Relaxed structures: F-43m LiZnN(100) on R-3m SrZrN2(10-14)

2 cells of LiZnN(100) on 1 of SrZrN2(10-14), with [011] along [1-210]; the film is strained by +3.0% and −1.9% in the plane and +0.0% along its normal. The learned potential PET-MAD placed the film on the substrate, for up to three pairs of terminations. DFT then relaxed up to 6 Å on each side of the interface, with the rest of the substrate held and the rest of the film rigid, and the same atoms of each slab alone.

The interface (18 Li, 38 N, 10 Sr, 18 Zn and 10 Zr atoms), relaxed in r2SCAN+rVV10:
94
Lattice="3.3697 0 0 0 7.0762 0 0 0 60.48" pbc="T T F"
Sr 1.685 6.736 7.543
N 3.362 1.75 7.765
Zr 1.686 3.191 7.974
N 3.364 4.767 7.983
N 1.683 3.311 10.054
Sr 0.001 1.275 10.215
Zr 3.369 4.92 10.176
N 1.683 6.377 10.339
N 0 4.934 12.469
Sr 1.685 2.919 12.631
Zr 1.685 6.458 12.631
N 0 0.905 12.792
N 1.685 6.538 14.907
Zr 0 0.986 15.068
Sr 0 4.524 15.068
N 1.685 2.51 15.229
N 0 1.067 17.344
Zr 1.685 2.591 17.506
Sr 1.685 6.129 17.506
N 0 4.115 17.667
N 1.685 2.671 19.782
Sr 0 0.657 19.943
Zr 0 4.195 19.943
N 1.685 5.719 20.105
N 0 4.276 22.219
Sr 1.685 2.262 22.381
Zr 1.685 5.8 22.381
N 0 0.248 22.542
N 1.685 5.881 24.657
Zr 0 0.329 24.818
Sr 0 3.867 24.818
N 1.685 1.853 24.979
N 3.369 0.44 27.081
Zr 1.685 1.852 27.253
Sr 1.684 5.552 27.284
N 3.369 3.474 27.398
N 1.685 2.075 29.495
Zr 3.369 3.534 29.452
N 1.685 5.061 29.683
Sr 0 0.074 30.163
Zn 1.684 4.777 31.608
Li 1.685 1.918 31.661
N 0 1.122 32.472
N 3.369 4.59 32.581
Zn 3.369 6.456 33.571
Li 1.684 1.023 33.676
Zn 3.369 2.776 33.663
Li 1.685 4.603 33.899
N 1.684 2.86 34.937
N 1.684 6.393 34.898
Zn 1.684 1.094 36.113
Li 3.369 2.864 36.102
Li 3.369 6.407 36.056
Zn 1.684 4.641 36.176
N 3.369 1.094 37.347
N 3.369 4.632 37.347
Li 1.684 1.093 38.556
Zn 3.369 2.862 38.555
Li 1.684 4.631 38.556
Zn 3.369 6.4 38.555
N 1.684 2.863 39.777
N 1.684 6.401 39.777
Zn 1.684 1.093 40.985
Li 3.369 2.862 40.985
Zn 1.684 4.631 40.985
Li 3.369 6.4 40.985
N 3.369 1.094 42.206
N 3.369 4.632 42.206
Li 1.684 1.093 43.415
Zn 3.369 2.862 43.414
Li 1.684 4.631 43.415
Zn 3.369 6.4 43.414
N 1.684 2.863 44.636
N 1.684 6.401 44.636
Zn 1.684 1.093 45.844
Li 3.369 2.862 45.844
Zn 1.684 4.631 45.844
Li 3.369 6.4 45.844
N 3.369 1.094 47.065
N 3.369 4.632 47.065
Zn 3.368 6.383 48.141
Li 1.684 1.093 48.322
Li 1.683 4.629 48.267
Zn 3.369 2.884 48.384
N 1.684 6.411 49.385
N 1.684 2.96 49.592
Li 0 6.722 50.326
Zn 1.683 4.825 50.671
Zn 1.683 1.287 50.889
Li 3.369 2.979 51.01
N 3.367 1.108 51.841
N 3.368 4.711 52.044
Zn 3.364 6.5 52.578
Li 1.686 4.032 52.962

The strained slab of F-43m LiZnN(100) alone (18 Li, 18 N and 18 Zn atoms), relaxed in r2SCAN+rVV10:
54
Lattice="3.3697 0 0 0 7.0762 0 0 0 35.84" pbc="T T F"
Zn 0 4.663 7.091
N 1.685 4.652 7.595
Li 1.684 2.297 7.692
Li 1.684 7.044 7.693
N 3.369 1.128 8.205
Li 1.683 4.666 9.524
Zn 3.368 2.401 9.683
Zn 3.368 6.932 9.684
N 1.682 2.95 10.761
N 1.682 6.381 10.761
Zn 1.682 1.127 11.861
Zn 1.682 4.665 11.945
Li 3.367 2.939 11.998
Li 3.367 6.392 11.999
N 3.366 1.127 13.164
N 3.366 4.665 13.164
Li 1.681 1.126 14.372
Zn 3.366 2.895 14.372
Li 1.681 4.664 14.372
Zn 3.366 6.433 14.372
N 1.681 2.896 15.593
N 1.681 6.434 15.593
Zn 1.681 1.126 16.801
Li 3.366 2.895 16.802
Zn 1.681 4.664 16.801
Li 3.366 6.433 16.802
N 3.366 1.127 18.023
N 3.366 4.665 18.023
Li 1.681 1.126 19.231
Zn 3.366 2.895 19.231
Li 1.681 4.664 19.231
Zn 3.366 6.433 19.231
N 1.681 2.896 20.452
N 1.681 6.434 20.452
Zn 1.681 1.126 21.66
Li 3.366 2.895 21.661
Zn 1.681 4.664 21.66
Li 3.366 6.433 21.661
N 3.366 1.127 22.882
N 3.366 4.665 22.882
Zn 3.365 6.416 23.957
Li 1.681 1.126 24.139
Li 1.68 4.663 24.083
Zn 3.366 2.917 24.2
N 1.681 6.444 25.201
N 1.681 2.993 25.408
Li 3.367 6.756 26.142
Zn 1.68 4.859 26.488
Zn 1.681 1.32 26.706
Li 3.367 3.012 26.827
N 3.364 1.141 27.657
N 3.366 4.744 27.86
Zn 3.361 6.534 28.395
Li 1.683 4.065 28.778
